Relaxed surfaces of SrMgAu5 (I-4m2)

Miller indices refer to the conventional cell with roughly a = 7.3 Å, c = 5.5 Å. A slab's termination, or an adsorbate's site, needn't be the most stable one. Unless it was free, the lattice is the bulk crystal's, which may come from another functional.

A (110) slab (10 Au, 2 Mg and 2 Sr atoms), relaxed in r2SCAN with the first 7 atoms held:
14
Lattice="5.4132 0 0 2.7066 5.1083 0 0 0 23.6139" pbc="T T F"
Au 2.707 0 9.703
Au 1.353 2.554 10.254
Mg 4.06 2.554 10.254
Au 0 0 10.806
Sr 2.707 0 12.808
Au 5.413 2.003 12.808
Au 2.707 3.106 12.808
Sr 0 0 7.639
Au 2.746 2.021 7.736
Au 5.374 3.088 7.736
Au 0 0 15.18
Au 4.06 2.554 15.215
Mg 1.353 2.554 15.358
Au 2.707 0 15.804

A (110) slab (10 Au, 2 Mg and 2 Sr atoms), relaxed in r2SCAN with the first 7 atoms held:
14
Lattice="5.4132 0 0 2.7066 5.1083 0 0 0 23.6139" pbc="T T F"
Sr 0 0 6.389
Au 2.746 2.021 6.486
Au 5.374 3.088 6.486
Au 2.707 0 8.453
Au 1.353 2.554 9.004
Mg 4.06 2.554 9.004
Au 0 0 9.556
Sr 2.707 0 11.593
Au 5.445 1.921 11.572
Au 2.675 3.187 11.572
Au 0 0 13.924
Au 4.06 2.554 13.94
Mg 1.353 2.554 14.127
Au 2.707 0 14.584

A (110) slab (10 Au, 2 Mg and 2 Sr atoms), relaxed in r2SCAN with the first 7 atoms held:
14
Lattice="5.4132 0 0 2.7066 5.1083 0 0 0 23.6139" pbc="T T F"
Au 2.707 0 6.56
Mg 1.353 2.554 7.006
Au 4.06 2.554 7.148
Au 0 0 7.183
Sr 2.707 0 9.556
Au 5.413 2.003 9.556
Au 2.707 3.106 9.556
Au 0 0 11.626
Au 1.353 2.554 12.017
Mg 4.06 2.554 12.105
Au 2.707 0 12.704
Au 2.73 2.045 14.612
Au 5.39 3.063 14.612
Sr 0 0 14.773

A (110) slab with CO2H added as an adsorbate (30 Au, 1 C, 1 H, 6 Mg, 2 O and 6 Sr atoms), relaxed in r2SCAN with the first 21 atoms held:
46
Lattice="8.1198 5.1083 0 -8.1198 5.1083 0 0 0 23.6139" pbc="T T F"
Au -5.413 5.108 6.56
Au 0 5.108 6.56
Au 5.413 5.108 6.56
Mg -4.06 2.554 7.006
Mg 1.353 2.554 7.006
Mg -1.353 7.662 7.006
Au -1.353 2.554 7.148
Au 4.06 2.554 7.148
Au 1.353 7.662 7.148
Au 0 0 7.183
Au -2.707 5.108 7.183
Au 2.707 5.108 7.183
Au 0 2.003 9.556
Au -2.707 3.106 9.556
Au 2.707 3.106 9.556
Sr -5.413 5.108 9.556
Sr 0 5.108 9.556
Sr 5.413 5.108 9.556
Au -2.707 7.111 9.556
Au 2.707 7.111 9.556
Au 0 8.214 9.556
Au 2.672 5.106 11.593
Au 8.091 5.092 11.65
Au -2.718 5.103 11.66
Au -1.369 7.657 11.997
Au 4.04 7.657 11.999
Mg -1.358 2.548 12.07
Au 1.383 2.498 12.097
Mg -4.077 7.647 12.095
Mg 1.325 7.629 12.101
Au -5.422 5.001 12.662
Au -0.029 5.096 12.679
Au 5.382 5.129 12.665
Au -2.767 8.178 14.541
Au 2.472 1.88 14.571
Au -2.819 2.048 14.6
Au -0.23 3.077 14.596
Au -0.054 7.131 14.61
Au 2.591 8.047 14.599
Sr 2.628 5 14.722
Sr 7.993 5.087 14.881
Sr -2.815 5.121 14.956
C -5.413 5.995 16.392
O -4.376 5.602 16.916
O -6.595 5.598 16.998
H -6.35 5.018 17.742

A (110) slab with CO2H added as an adsorbate (30 Au, 1 C, 1 H, 6 Mg, 2 O and 6 Sr atoms), relaxed in r2SCAN with the first 21 atoms held:
46
Lattice="8.1198 5.1083 0 -8.1198 5.1083 0 0 0 23.6139" pbc="T T F"
Au -5.413 5.108 6.56
Au 0 5.108 6.56
Au 5.413 5.108 6.56
Mg -4.06 2.554 7.006
Mg 1.353 2.554 7.006
Mg -1.353 7.662 7.006
Au -1.353 2.554 7.148
Au 4.06 2.554 7.148
Au 1.353 7.662 7.148
Au 0 0 7.183
Au -2.707 5.108 7.183
Au 2.707 5.108 7.183
Au 0 2.003 9.556
Au -2.707 3.106 9.556
Au 2.707 3.106 9.556
Sr -5.413 5.108 9.556
Sr 0 5.108 9.556
Sr 5.413 5.108 9.556
Au -2.707 7.111 9.556
Au 2.707 7.111 9.556
Au 0 8.214 9.556
Au -2.625 5.147 11.616
Au 2.748 5.114 11.677
Au 8.099 5.106 11.659
Au 1.384 2.493 12.004
Au -4.067 2.679 12.026
Au -1.379 7.713 11.96
Mg -1.343 2.534 12.095
Mg 1.346 7.62 12.064
Mg 4.065 2.586 12.151
Au 0.077 4.993 12.69
Au 5.397 5.122 12.723
Au -5.413 5.16 12.696
Au -0.132 7.085 14.466
Au 2.897 8.159 14.476
Au -2.467 1.978 14.638
Au 2.804 2.064 14.66
Au 0.114 3.005 14.668
Sr -2.635 5.091 14.744
Au -2.721 8.213 14.676
Sr -7.952 5.027 14.906
Sr 2.708 5.128 15.024
C 2.227 7.792 16.395
O 2.34 6.741 17.021
O 1.544 8.825 17.011
H 1.24 8.483 17.871

A (110) slab with CO2H added as an adsorbate (30 Au, 1 C, 1 H, 6 Mg, 2 O and 6 Sr atoms), relaxed in r2SCAN with the first 21 atoms held:
46
Lattice="8.1198 5.1083 0 -8.1198 5.1083 0 0 0 23.6139" pbc="T T F"
Au -5.413 5.108 6.56
Au 0 5.108 6.56
Au 5.413 5.108 6.56
Mg -4.06 2.554 7.006
Mg 1.353 2.554 7.006
Mg -1.353 7.662 7.006
Au -1.353 2.554 7.148
Au 4.06 2.554 7.148
Au 1.353 7.662 7.148
Au 0 0 7.183
Au -2.707 5.108 7.183
Au 2.707 5.108 7.183
Au 0 2.003 9.556
Au -2.707 3.106 9.556
Au 2.707 3.106 9.556
Sr -5.413 5.108 9.556
Sr 0 5.108 9.556
Sr 5.413 5.108 9.556
Au -2.707 7.111 9.556
Au 2.707 7.111 9.556
Au 0 8.214 9.556
Au -2.706 5.107 11.608
Au -0.001 0.003 11.684
Au 2.713 5.102 11.685
Au 1.355 2.552 11.986
Au -1.34 7.669 11.988
Au 4.052 7.651 11.992
Mg -1.349 2.557 12.077
Mg -4.061 7.656 12.075
Mg 1.355 7.661 12.087
Au -5.419 5.119 12.681
Au 0.012 5.092 12.678
Au 5.416 5.103 12.693
Au -2.662 2.129 14.495
Au 0.01 3.015 14.549
Au 0.045 7.156 14.549
Au -2.742 8.074 14.497
Au 2.665 8.16 14.549
Au 2.707 2.086 14.551
Sr -2.696 5.103 14.758
Sr 2.83 5.123 15.079
Sr 8.009 5.086 15.084
O 6.531 5.033 16.949
O 4.297 5.212 16.947
C 5.413 5.116 17.51
H 5.41 5.104 18.616
